Relaxed structures from a DFT study of the I2 stacking fault on (0001) in a random wurtzite Al0.75Sc0.25N alloy

They can include metastable forms and reference structures, such as a clean host or a free molecule. Learned potentials proposed many of the starting structures, and made any amorphous part.

The alloy (54 Al, 72 N and 18 Sc atoms), relaxed in r2SCAN:
144
Lattice="9.6754 -5.5861 0 0 11.1722 0 1.6126 -0.931 15.1925" pbc="T T T"
Sc 4.849 0.848 0.083
Sc 6.364 3.743 0.126
Al 9.68 -1.793 0.219
Al 1.619 0.917 0.203
Al 8.126 0.863 0.201
Al 3.129 3.812 0.2
Al 1.629 6.474 0.225
Al 4.775 6.56 0.218
Sc 0.103 9.279 0.154
Al 3.276 9.264 0.198
Al 8.005 -4.578 0.26
Al 6.478 -1.897 0.271
N 9.712 -1.672 2.09
N 1.605 0.731 2.07
N 4.968 0.807 2.145
N 8.111 0.932 2.126
N 3.187 3.887 2.108
N 1.66 6.523 2.137
N 4.806 6.58 2.134
N 7.88 6.611 2.128
N 3.25 9.279 2.117
N 6.47 -1.834 2.196
N 6.251 3.646 2.191
N 9.784 3.591 2.217
Sc 9.655 -3.689 2.643
Sc 3.237 1.845 2.638
Al 4.822 -0.982 2.729
Al 8.111 -0.907 2.723
Al 6.485 1.806 2.669
Al 9.745 1.778 2.749
Sc 8.025 4.647 2.691
Al 1.618 4.722 2.744
Al 4.777 4.759 2.72
Al 3.22 7.467 2.729
Al 6.371 -3.665 2.772
Al 1.646 10.145 2.762
N 4.662 -0.977 4.636
N 8.244 -1.041 4.636
N 6.524 1.844 4.563
N 4.837 4.885 4.65
N 6.411 -3.646 4.733
N 9.84 1.715 4.671
N 3.097 1.789 4.725
N 1.652 4.6 4.674
N 3.218 7.489 4.668
N 1.547 10.193 4.69
N 9.656 -3.764 4.762
N 8.06 4.803 4.764
Sc 6.486 -0.093 5.209
Sc 4.845 2.858 5.191
Al 3.177 5.651 5.218
Al 9.684 -5.577 5.348
Al 8.085 -2.83 5.3
Al 4.778 -2.74 5.29
Al 9.758 -0.079 5.315
Al 3.113 -0.04 5.279
Al 1.556 2.747 5.294
Sc 8.17 2.793 5.314
Al 6.474 5.672 5.31
Al 1.63 8.359 5.293
N 3.061 5.676 7.097
N 8.044 -2.825 7.224
N 3.071 -0.023 7.188
N 1.479 2.699 7.199
N 4.959 2.866 7.242
N 1.571 8.397 7.23
N 4.82 -2.573 7.251
N 6.604 -0.044 7.27
N 9.68 -0.027 7.3
N 6.593 5.524 7.275
N 9.682 5.54 7.306
N 8.129 2.758 7.404
Sc 4.811 6.554 7.706
Al 8.126 -4.655 7.846
Al 9.644 -1.923 7.813
Al 3.129 -1.801 7.818
Al 6.521 -1.834 7.842
Sc 4.85 0.888 7.848
Sc 3.168 3.745 7.818
Al 1.585 6.571 7.815
Al 1.563 0.911 7.857
Al 8.091 0.915 7.899
Al 6.531 3.687 7.873
Al 9.689 3.713 7.932
N 9.735 -1.992 9.687
N 6.601 -1.777 9.74
N 3.076 -1.746 9.712
N 4.714 6.462 9.725
N 1.73 6.607 9.717
N 8.185 -4.58 9.757
N 1.654 0.953 9.803
N 7.958 0.967 9.8
N 6.411 3.554 9.762
N 4.822 0.893 9.918
N 3.215 3.718 9.887
N 9.655 3.703 9.893
Al 9.721 -5.552 10.319
Sc 4.824 -2.74 10.279
Al 8.141 -2.749 10.324
Sc 9.703 -0.015 10.292
Sc 6.444 5.538 10.277
Al 3.207 0.006 10.392
Al 6.452 0.012 10.435
Al 4.804 2.749 10.411
Al 7.99 2.75 10.389
Al 1.614 2.792 10.379
Al 3.206 5.582 10.393
Al 1.651 8.389 10.379
N 9.686 -5.535 12.186
N 8.104 -2.598 12.211
N 3.348 -0.09 12.278
N 7.876 2.718 12.324
N 4.756 2.764 12.31
N 1.587 2.964 12.271
N 6.297 5.51 12.329
N 3.229 5.588 12.288
N 1.802 8.293 12.31
N 4.916 8.331 12.346
N 6.44 -0.017 12.395
N 9.703 0.051 12.359
Sc 8.001 -4.589 12.843
Sc 9.682 3.699 12.776
Al 3.357 -1.889 12.881
Al 6.483 -1.89 12.877
Al 9.675 -1.785 12.908
Al 4.827 0.942 12.892
Al 8.075 0.894 12.874
Sc 1.666 0.983 12.899
Al 6.309 3.705 12.887
Al 3.205 3.77 12.866
Al 1.664 6.462 12.897
Al 4.791 6.497 12.911
N 8.215 0.846 14.747
N 6.508 -2.08 14.764
N 9.663 -1.907 14.822
N 3.429 -1.789 14.754
N 4.717 1.048 14.829
N 3.179 3.746 14.775
N 6.256 3.828 14.772
N 1.654 6.348 14.781
N 4.785 6.514 14.822
N 9.702 3.872 14.873
N 8.029 6.524 14.908
N 1.597 0.967 15.009

The alloy (54 Al, 72 N and 18 Sc atoms), relaxed in r2SCAN:
144
Lattice="9.6754 -5.5861 0 0 11.1722 0 -1.6126 -0.931 15.1813" pbc="T T T"
Sc 4.878 0.827 0.094
Sc 0.095 9.293 0.115
Al 3.293 -1.902 0.231
Al 1.64 0.926 0.22
Al 8.125 0.867 0.213
Sc 6.353 3.721 0.159
Al 3.119 3.839 0.202
Al 1.617 6.505 0.231
Al 4.767 6.555 0.227
Al 7.991 -4.618 0.254
Al 6.498 -1.921 0.254
Al 0.001 3.807 0.254
N 7.865 -4.654 2.114
N 1.649 0.77 2.086
N 8.118 0.935 2.138
N 0.031 3.93 2.143
N 3.149 3.945 2.101
N 1.629 6.604 2.138
N 4.783 6.568 2.143
N 3.291 -1.868 2.172
N 6.523 -1.9 2.153
N 5.022 0.762 2.158
N 6.208 3.58 2.242
N 0.106 9.222 2.162
Sc -0.049 1.868 2.583
Sc 3.318 1.897 2.556
Al 6.377 -3.724 2.747
Al 1.638 -0.999 2.729
Al 4.947 -1.02 2.745
Al 8.077 -0.906 2.749
Sc 7.994 4.574 2.729
Al 4.75 4.746 2.745
Al 1.605 4.819 2.736
Al 6.507 1.749 2.768
Al 0.033 7.439 2.751
Al 3.212 7.484 2.763
N 1.463 -0.961 4.644
N 3.291 1.898 4.611
N 6.412 -3.759 4.675
N 5.032 -1.052 4.659
N 8.106 -0.991 4.673
N 6.629 1.715 4.688
N -0.142 1.774 4.699
N 4.817 4.846 4.653
N 1.618 4.889 4.66
N 0.003 7.482 4.691
N 3.197 7.53 4.723
N 7.969 4.6 4.812
Sc 3.283 -0.065 5.207
Sc 1.583 2.864 5.204
Al -0.048 5.644 5.226
Al 7.992 -2.851 5.258
Al 4.86 -2.833 5.297
Al 6.541 -0.081 5.324
Al -0.108 -0.037 5.295
Sc 4.964 2.846 5.276
Al 8.089 2.759 5.338
Al 6.429 5.613 5.336
Al 3.25 5.679 5.293
Al 1.567 8.438 5.288
N -0.169 5.664 7.105
N 7.909 -2.902 7.166
N 4.819 -2.834 7.218
N -0.145 -0.02 7.206
N 3.383 -0.045 7.265
N 6.458 -0.03 7.308
N 8.028 2.801 7.264
N 1.712 2.868 7.254
N 3.372 5.518 7.252
N 6.435 5.546 7.295
N 1.599 8.595 7.254
N 4.906 2.768 7.377
Sc 1.585 6.544 7.697
Al 8.006 -4.68 7.846
Al 6.416 -1.93 7.806
Al 3.299 -1.834 7.837
Al 8.038 0.977 7.831
Sc -0.08 3.733 7.822
Al 4.891 6.516 7.849
Al -0.089 9.371 7.83
Sc 1.63 0.889 7.853
Al 4.867 0.923 7.883
Al 3.299 3.684 7.859
Al 6.463 3.715 7.929
N 6.513 -2.001 9.68
N 3.38 -1.776 9.735
N 8.181 1.017 9.73
N 3.181 3.552 9.749
N 1.488 6.456 9.716
N -0.143 9.426 9.724
N 8.101 -4.637 9.794
N 4.729 0.97 9.785
N 4.952 6.589 9.76
N 1.596 0.891 9.924
N -0.016 3.713 9.891
N 6.427 3.704 9.892
Al 4.916 -2.751 10.321
Sc 6.472 -0.019 10.277
Sc 3.213 5.531 10.276
Al 6.495 5.622 10.317
Sc 1.604 8.427 10.272
Al 8.061 -2.802 10.383
Al -0.019 0.008 10.398
Al 3.227 0.012 10.431
Al 1.576 2.748 10.411
Al 4.758 2.748 10.376
Al 8.105 2.802 10.38
Al -0.018 5.577 10.394
N 4.882 -2.6 12.207
N 6.466 5.64 12.184
N 8.038 -2.629 12.273
N 0.121 -0.079 12.291
N 6.476 0.049 12.343
N 4.638 2.711 12.303
N 8.255 2.712 12.316
N 1.528 2.766 12.315
N 3.065 5.507 12.326
N 0.005 5.589 12.287
N 1.692 8.332 12.339
N 3.215 -0.021 12.393
Sc 6.442 3.692 12.749
Sc 4.772 6.577 12.83
Sc 8.111 -4.603 12.921
Al 3.261 -1.894 12.871
Al 6.453 -1.783 12.902
Al 1.609 0.946 12.901
Al 4.849 0.893 12.863
Al 8.11 0.876 12.884
Al 3.085 3.702 12.886
Al -0.025 3.774 12.867
Al 1.564 6.501 12.911
Al 0.141 9.289 12.881
N 4.994 0.843 14.731
N 3.297 -2.094 14.756
N 6.446 -1.905 14.815
N 0.224 -1.779 14.762
N 8.093 0.768 14.764
N -0.059 3.762 14.779
N 3.035 3.826 14.769
N 6.449 3.85 14.831
N 1.56 6.524 14.824
N 1.517 1.059 14.852
N 4.803 6.502 14.891
N 8.045 -4.622 15.045

The alloy (54 Al, 72 N and 18 Sc atoms), relaxed in r2SCAN:
144
Lattice="9.6754 -5.5861 0 0 11.1722 0 0 1.862 15.1945" pbc="T T T"
Sc 4.855 0.854 0.124
Sc 6.377 3.725 0.122
Sc 0.125 9.281 0.133
Al 9.653 -1.791 0.22
Al 1.622 0.929 0.202
Al 8.122 0.864 0.195
Al 3.114 3.81 0.185
Al 1.622 6.48 0.236
Al 4.77 6.555 0.219
Al 3.294 9.287 0.201
Al 6.474 -1.89 0.251
Al 8.002 6.569 0.272
N 9.645 -1.669 2.094
N 1.608 0.765 2.067
N 8.116 0.938 2.115
N 3.147 3.896 2.082
N 7.873 6.546 2.148
N 4.796 6.563 2.135
N 3.297 9.329 2.123
N 6.456 -1.829 2.154
N 4.979 0.839 2.206
N 6.285 3.602 2.184
N 1.653 6.536 2.163
N 0.183 9.186 2.193
Sc 9.629 -3.692 2.64
Al 8.041 -0.892 2.737
Al 6.526 1.785 2.743
Sc 3.228 1.879 2.653
Sc 8.078 4.565 2.703
Al 1.558 4.714 2.718
Al 4.781 4.704 2.655
Al 3.231 7.514 2.708
Al 6.372 7.515 2.725
Al 4.871 -0.949 2.786
Al 0.053 7.386 2.754
Al 1.693 10.19 2.756
N 4.861 4.688 4.548
N 1.452 4.562 4.632
N 6.426 7.613 4.64
N 3.228 7.664 4.634
N 8.031 -0.969 4.662
N 4.817 -0.869 4.739
N 6.66 1.745 4.661
N 3.071 1.852 4.734
N 0.05 7.368 4.684
N 1.635 10.284 4.693
N 9.585 -3.771 4.762
N 8.219 4.522 4.791
Sc 4.911 2.741 5.214
Sc 3.173 5.647 5.182
Al 1.572 8.436 5.216
Al 8.039 -2.78 5.312
Al 9.605 -0.068 5.258
Al 6.48 -0.042 5.293
Al 3.193 0.059 5.313
Al 1.485 2.766 5.298
Sc 6.525 5.627 5.3
Al 4.859 8.45 5.289
Al 0.031 11.16 5.336
Al 8.165 2.704 5.351
N 1.453 8.459 7.098
N 9.529 -0.116 7.164
N 6.439 -0.044 7.216
N 1.454 2.783 7.205
N 3.324 5.651 7.237
N 4.981 8.299 7.246
N 8.045 -2.838 7.279
N 3.221 0.214 7.278
N 5.012 2.753 7.269
N 8.083 2.753 7.331
N 9.653 5.605 7.267
N 6.51 5.559 7.393
Sc 3.204 9.335 7.705
Al 6.501 -1.871 7.841
Al 9.609 -1.89 7.85
Al 8.034 0.855 7.812
Al 1.528 0.999 7.833
Al 4.922 0.961 7.839
Sc 3.244 3.674 7.844
Al 9.661 3.776 7.829
Sc 1.536 6.527 7.819
Al 6.492 3.715 7.897
Al 4.903 6.473 7.868
Al 8.076 6.507 7.925
N 8.127 0.786 9.685
N 1.473 1.048 9.725
N 4.999 1.018 9.735
N 3.108 9.244 9.724
N 0.126 9.397 9.729
N 6.563 -1.794 9.752
N 0.033 3.74 9.798
N 6.35 3.766 9.796
N 4.793 6.345 9.758
N 3.209 3.687 9.914
N 1.598 6.506 9.888
N 8.042 6.498 9.89
Al 8.102 -2.76 10.321
Sc 3.222 0.048 10.27
Al 6.529 0.037 10.323
Sc 8.093 2.772 10.278
Sc 4.83 8.323 10.293
Al 1.594 2.802 10.392
Al 4.843 2.808 10.425
Al 3.189 5.54 10.413
Al 6.377 5.544 10.386
Al 0 5.575 10.384
Al 1.598 8.37 10.398
Al 0.044 11.182 10.379
N 8.069 -2.742 12.188
N 6.49 0.19 12.208
N 3.306 -0.048 12.341
N 9.65 0.166 12.273
N 1.733 2.711 12.279
N 8.091 2.844 12.347
N 6.261 5.511 12.322
N 3.142 5.56 12.315
N 4.683 8.303 12.346
N 1.62 8.379 12.293
N 0.193 11.087 12.313
N 4.827 2.778 12.376
Sc 8.07 6.489 12.77
Sc 6.388 -1.796 12.854
Al 1.751 0.91 12.875
Al 4.872 0.914 12.869
Al 8.061 1.01 12.899
Al 3.22 3.732 12.891
Al 6.458 3.682 12.865
Sc 0.049 3.773 12.908
Al 4.697 6.495 12.896
Al 1.588 6.563 12.871
Al 0.051 9.253 12.892
Al 3.176 9.295 12.92
N 6.595 3.627 14.735
N 4.9 0.732 14.751
N 8.042 0.891 14.806
N 1.83 1.017 14.752
N 3.114 3.84 14.825
N 1.55 6.542 14.783
N 4.645 6.614 14.785
N 0.039 9.14 14.778
N 3.169 9.318 14.838
N 6.418 -1.862 14.922
N 8.097 6.651 14.864
N 9.649 -1.828 15.021

The alloy (54 Al, 72 N and 18 Sc atoms), relaxed in r2SCAN:
144
Lattice="9.6754 -5.5861 0 0 11.1722 0 -1.6126 0.931 15.1954" pbc="T T T"
Sc 4.857 0.836 0.143
Sc 0.115 9.282 0.141
Al 1.616 0.917 0.214
Al 8.123 0.867 0.205
Sc 6.365 3.737 0.161
Al -0.017 3.793 0.231
Al 3.112 3.814 0.235
Al 1.617 6.488 0.237
Al 4.777 6.556 0.225
Al 3.288 9.262 0.209
Al 8.016 -4.582 0.251
Al 6.491 -1.909 0.258
N 1.598 0.728 2.077
N 8.104 0.952 2.125
N -0.026 3.924 2.107
N 1.629 6.562 2.149
N 4.811 6.569 2.132
N 7.903 6.602 2.11
N 3.286 9.27 2.129
N 6.493 -1.87 2.156
N 4.978 0.787 2.235
N 6.265 3.644 2.237
N 3.137 3.905 2.164
N 0.153 9.2 2.194
Sc 3.228 1.843 2.625
Al 4.89 -1.041 2.736
Al 8.044 -0.878 2.744
Al 6.5 1.807 2.725
Sc -0.02 1.903 2.658
Sc 8.072 4.647 2.659
Al 1.534 4.769 2.727
Al 4.768 4.752 2.719
Al 3.227 7.452 2.738
Al 0.035 7.415 2.76
Al 6.394 7.478 2.756
Al 1.693 10.142 2.757
N 4.875 -1.144 4.615
N 6.586 1.816 4.592
N 1.404 4.749 4.614
N 4.819 4.846 4.595
N 6.465 -3.724 4.683
N 8.031 -0.924 4.661
N 3.077 1.768 4.67
N 8.199 4.774 4.701
N 3.218 7.448 4.661
N 0.014 7.459 4.689
N 1.66 10.169 4.678
N -0.009 1.861 4.767
Sc 4.858 0.849 5.186
Al -0.078 3.723 5.246
Sc 3.152 3.78 5.162
Sc 6.473 3.778 5.24
Al 1.614 6.529 5.211
Al 0.011 9.324 5.223
Al 3.277 9.27 5.244
Al 8.059 -4.612 5.312
Al 6.483 -1.902 5.258
Al 1.555 0.827 5.283
Al 8.095 0.932 5.251
Al 4.842 6.594 5.289
N 1.761 6.43 7.105
N -0.151 9.369 7.132
N 6.492 -1.851 7.182
N 3.412 -1.792 7.17
N 1.602 0.709 7.212
N 7.957 1.031 7.167
N -0.112 3.641 7.156
N 3.335 3.748 7.229
N 4.869 0.968 7.301
N 7.99 6.532 7.251
N 4.87 6.553 7.256
N 6.417 3.762 7.378
Sc 1.625 8.417 7.681
Al 4.924 -2.75 7.806
Al 8.029 -2.806 7.835
Al 3.302 0.001 7.818
Al 6.461 -0.004 7.788
Sc 1.623 2.713 7.823
Al 8.031 2.848 7.817
Al 3.29 5.549 7.798
Sc -0.009 5.591 7.802
Al -0.098 11.16 7.792
Al 4.838 2.809 7.876
Al 6.425 5.597 7.906
N 4.958 -2.711 9.74
N 6.532 -0.11 9.679
N -0.142 0.092 9.709
N 3.361 0.084 9.739
N 8.184 2.864 9.739
N 3.172 5.422 9.721
N 1.513 8.321 9.724
N 8.097 -2.778 9.798
N 4.71 2.838 9.8
N 1.591 2.749 9.915
N 0.01 5.57 9.89
N 6.402 5.575 9.894
Al 6.487 -3.685 10.335
Sc 1.604 -0.889 10.325
Al 4.924 -0.874 10.318
Sc 6.462 1.864 10.323
Sc 3.226 7.391 10.314
Al 8.077 -0.927 10.384
Al -0.018 1.855 10.393
Al 3.216 1.873 10.446
Al 1.583 4.599 10.427
Al 4.74 4.614 10.405
Al 8.092 4.661 10.383
Al -0.004 7.436 10.4
N 6.457 -3.671 12.2
N 4.88 -0.73 12.21
N 8.041 -0.755 12.278
N 0.127 1.771 12.288
N 1.531 4.621 12.333
N 4.636 4.58 12.338
N 8.249 4.574 12.321
N 0.009 7.447 12.301
N 3.21 1.844 12.408
N 6.469 1.922 12.379
N 3.073 7.361 12.36
N 1.696 10.189 12.379
Sc 4.775 -2.721 12.849
Sc 6.447 5.56 12.783
Sc 8.119 -2.739 12.898
Al 0.133 -0.025 12.894
Al 3.264 -0.02 12.892
Al 6.451 0.081 12.91
Al 8.115 2.74 12.899
Al 1.606 2.799 12.919
Al 4.834 2.757 12.895
Al -0.021 5.632 12.886
Al 3.078 5.558 12.923
Al 1.564 8.353 12.932
N 3.292 -0.214 14.777
N 6.435 -0.039 14.817
N 0.218 0.076 14.766
N 8.099 2.626 14.781
N 4.974 2.706 14.769
N -0.056 5.61 14.804
N 3.024 5.677 14.811
N 1.559 8.373 14.84
N 1.505 2.908 14.87
N 6.473 5.724 14.881
N 4.808 8.374 14.904
N 8.054 -2.754 15.004

The alloy (54 Al, 72 N and 18 Sc atoms), relaxed in r2SCAN:
144
Lattice="9.6754 -5.5861 0 0 11.1722 0 0 -1.862 15.1828" pbc="T T T"
Sc 0.113 9.285 0.137
Al 8.017 -4.588 0.25
Al 3.285 -1.914 0.219
Al 9.659 -1.786 0.24
Sc 4.868 0.831 0.181
Al 1.614 0.912 0.221
Al 8.123 0.868 0.208
Sc 6.373 3.738 0.168
Al 3.114 3.817 0.247
Al 1.615 6.489 0.241
Al 4.779 6.556 0.228
Al 6.489 -1.909 0.262
N 7.909 -4.581 2.109
N 3.276 -1.915 2.14
N 9.648 -1.646 2.116
N 1.586 0.72 2.083
N 8.101 0.954 2.119
N 1.617 6.567 2.148
N 4.815 6.567 2.139
N 6.487 -1.869 2.161
N 6.277 3.641 2.242
N 3.136 3.911 2.185
N 0.148 9.205 2.183
N 4.987 0.773 2.288
Sc 9.652 -3.666 2.649
Sc 3.221 1.834 2.604
Al 6.407 -3.693 2.746
Al 8.036 -0.867 2.748
Al 6.516 1.811 2.744
Sc 8.084 4.643 2.689
Al 4.781 4.747 2.723
Al 1.532 4.785 2.745
Al 3.217 7.433 2.744
Al 4.874 -1.068 2.763
Al 1.684 -1.037 2.768
Al 0.02 7.425 2.755
N 3.072 1.743 4.633
N 6.613 1.824 4.613
N 1.415 4.778 4.643
N 4.841 4.831 4.601
N 6.5 -3.713 4.661
N 4.83 -1.195 4.653
N 1.648 -1.005 4.691
N 8.01 -0.9 4.661
N 9.652 1.897 4.668
N 8.232 4.77 4.743
N 3.199 7.391 4.666
N 9.666 -3.659 4.753
Sc 4.871 0.832 5.116
Sc 3.16 3.744 5.113
Al 1.527 0.852 5.247
Al 1.538 6.573 5.235
Al 4.889 6.599 5.24
Al 8.099 -4.599 5.298
Al 3.216 -1.981 5.272
Al 6.476 -1.898 5.264
Al 9.589 -1.796 5.261
Al 8.107 0.932 5.295
Sc 6.497 3.775 5.269
Al 0.03 9.308 5.294
N 1.462 6.6 7.133
N 8.085 -4.632 7.217
N 3.229 -2.063 7.199
N 6.479 -1.824 7.192
N 9.544 -1.739 7.176
N 1.488 0.8 7.152
N 4.959 0.949 7.2
N 8.046 0.971 7.247
N 3.348 3.63 7.186
N 9.618 3.716 7.241
N 5.02 6.599 7.172
N 6.474 3.755 7.41
Sc 3.233 5.633 7.692
Al 9.625 -5.618 7.83
Al 4.927 -2.775 7.792
Al 8.054 -2.784 7.78
Sc 3.243 -0.066 7.817
Al 6.471 0.016 7.811
Al 9.643 0.069 7.796
Al 4.89 2.73 7.838
Sc 1.563 2.77 7.793
Al 1.533 8.381 7.797
Al 8.052 2.786 7.906
Al 6.524 5.64 7.851
N 8.133 -2.888 9.672
N 4.993 -2.69 9.712
N 6.347 0.042 9.744
N 3.128 5.542 9.736
N 0.12 5.668 9.718
N 1.488 8.475 9.711
N 0.027 0.009 9.797
N 4.776 2.601 9.752
N 6.563 5.683 9.781
N 3.205 -0.043 9.91
N 1.611 2.773 9.883
N 8.033 2.76 9.895
Al 6.535 -3.653 10.326
Sc 8.085 -0.922 10.322
Sc 4.835 4.583 10.306
Al 8.096 4.687 10.335
Sc 3.239 7.502 10.323
Al 1.598 -0.935 10.392
Al 4.841 -0.908 10.423
Al 3.184 1.8 10.434
Al 6.359 1.807 10.397
Al 0.001 1.865 10.377
Al 1.608 4.645 10.387
Al 0.048 7.454 10.383
N 6.491 -3.514 12.214
N 8.072 4.701 12.199
N 9.648 -3.549 12.272
N 1.743 -1.02 12.289
N 3.137 1.822 12.339
N 6.25 1.776 12.329
N 1.62 4.652 12.29
N 0.198 7.364 12.318
N 4.828 -0.945 12.389
N 8.082 -0.867 12.377
N 4.684 4.562 12.353
N 3.317 7.399 12.375
Sc 8.063 2.758 12.765
Sc 6.387 5.658 12.831
Al 4.878 -2.805 12.894
Al 8.063 -2.709 12.908
Al 3.224 0.002 12.922
Al 6.446 -0.039 12.897
Sc 0.056 0.054 12.894
Al 1.588 2.838 12.88
Al 4.691 2.759 12.916
Al 0.056 5.533 12.894
Al 3.179 5.559 12.921
Al 1.753 8.354 12.888
N 4.901 -3.001 14.779
N 8.047 -2.832 14.812
N 1.833 -2.717 14.759
N 6.582 -0.09 14.768
N 1.559 2.817 14.799
N 4.64 2.881 14.807
N 0.035 5.419 14.772
N 3.173 5.578 14.831
N 3.128 0.109 14.885
N 8.086 2.931 14.857
N 6.421 5.582 14.893
N 9.668 -5.542 15.001

The alloy (54 Al, 72 N and 18 Sc atoms), relaxed in r2SCAN:
144
Lattice="9.6754 -5.5861 0 0 11.1722 0 1.6126 0.931 15.187" pbc="T T T"
Sc 0.116 9.284 0.125
Al 8.02 -4.582 0.249
Al 9.664 -1.789 0.229
Sc 4.859 0.83 0.161
Al 1.619 0.923 0.205
Al 8.123 0.869 0.211
Sc 6.369 3.731 0.208
Al 3.109 3.811 0.232
Al 1.616 6.489 0.236
Al 4.777 6.556 0.235
Al 3.286 9.262 0.219
Al 6.492 -1.909 0.265
N 9.662 -1.652 2.103
N 1.599 0.746 2.067
N 8.107 0.953 2.127
N 1.624 6.572 2.143
N 7.919 6.606 2.106
N 3.278 9.271 2.143
N 6.498 -1.87 2.166
N 9.837 3.625 2.167
N 3.127 3.902 2.158
N 4.81 6.567 2.15
N 4.981 0.765 2.26
N 6.284 3.634 2.3
Sc 3.235 1.839 2.63
Sc 9.663 -3.663 2.663
Al 8.061 -0.875 2.744
Al 4.751 4.736 2.718
Sc 8.108 4.66 2.668
Al 1.538 4.79 2.738
Al 3.212 7.45 2.748
Al 4.886 -1.067 2.761
Al 6.506 1.776 2.756
Al 9.707 1.849 2.753
Al 6.411 7.476 2.751
Al 1.68 10.168 2.751
N 6.583 1.749 4.63
N 1.413 4.804 4.631
N 4.778 4.802 4.583
N 4.855 -1.216 4.655
N 8.066 -0.921 4.655
N 3.091 1.75 4.669
N 9.663 1.92 4.667
N 8.246 4.788 4.72
N 3.189 7.438 4.677
N 6.496 7.441 4.671
N 1.625 10.233 4.664
N 9.67 -3.669 4.771
Sc 6.494 3.759 5.126
Al 6.535 -1.903 5.242
Sc 4.847 0.776 5.196
Sc 3.107 3.751 5.176
Al 4.857 6.56 5.203
Al 3.17 9.27 5.235
Al 9.637 -1.822 5.281
Al 1.535 0.894 5.307
Al 8.131 0.918 5.27
Al 9.716 3.753 5.289
Al 1.549 6.593 5.256
Al 8.101 6.571 5.328
N 4.973 6.448 7.101
N 3.061 9.381 7.132
N 6.654 -1.796 7.17
N 9.71 -1.843 7.2
N 1.537 0.923 7.249
N 8.101 0.962 7.197
N 6.556 3.746 7.205
N 9.653 3.756 7.246
N 1.493 6.63 7.17
N 4.845 0.701 7.313
N 3.113 3.635 7.257
N 8.084 6.548 7.284
Sc 4.85 8.438 7.666
Al 8.15 -2.758 7.821
Al 3.124 -0.011 7.815
Al 6.561 -0.002 7.815
Al 9.681 0.001 7.775
Al 8.076 2.808 7.805
Al 6.5 5.546 7.788
Sc 3.207 5.608 7.818
Al 1.568 8.442 7.798
Sc 4.863 2.719 7.864
Al 1.562 2.764 7.853
Al 9.643 5.576 7.877
N 9.754 -0.107 9.668
N 3.074 0.09 9.729
N 6.626 0.088 9.733
N 7.95 2.834 9.74
N 6.385 5.415 9.712
N 4.732 8.337 9.714
N 1.718 8.458 9.723
N 8.18 -2.72 9.753
N 1.632 2.797 9.818
N 4.824 2.747 9.947
N 3.231 5.58 9.902
N 9.622 5.554 9.869
Al 9.703 -3.706 10.336
Sc 4.845 -0.871 10.306
Al 8.161 -0.882 10.325
Sc 9.686 1.862 10.321
Sc 6.439 7.386 10.306
Al 3.205 1.854 10.402
Al 6.462 1.873 10.436
Al 4.803 4.602 10.435
Al 7.96 4.605 10.38
Al 1.621 4.659 10.379
Al 3.215 7.451 10.393
Al 1.633 10.246 10.386
N 9.672 -3.692 12.201
N 8.11 -0.737 12.215
N 3.352 1.772 12.294
N 4.756 4.623 12.339
N 7.854 4.569 12.315
N 1.586 4.833 12.273
N 3.23 7.455 12.294
N 1.791 10.16 12.326
N 4.925 -0.982 12.364
N 6.446 1.841 12.398
N 9.688 1.923 12.378
N 6.292 7.355 12.355
Sc 7.996 -2.729 12.846
Sc 9.658 5.546 12.788
Al 3.361 -0.026 12.885
Al 6.492 -0.022 12.889
Al 9.675 0.081 12.911
Sc 1.661 2.844 12.882
Al 4.837 2.796 12.91
Al 8.057 2.758 12.901
Al 3.202 5.636 12.875
Al 6.307 5.553 12.924
Al 1.661 8.325 12.897
Al 4.789 8.356 12.925
N 6.517 -0.215 14.776
N 9.659 -0.038 14.816
N 3.448 0.078 14.758
N 8.196 2.711 14.775
N 3.172 5.614 14.791
N 6.261 5.672 14.818
N 1.646 8.21 14.774
N 4.787 8.373 14.835
N 8.031 -2.798 14.905
N 4.741 2.905 14.863
N 9.685 5.72 14.883
N 1.604 2.837 14.986
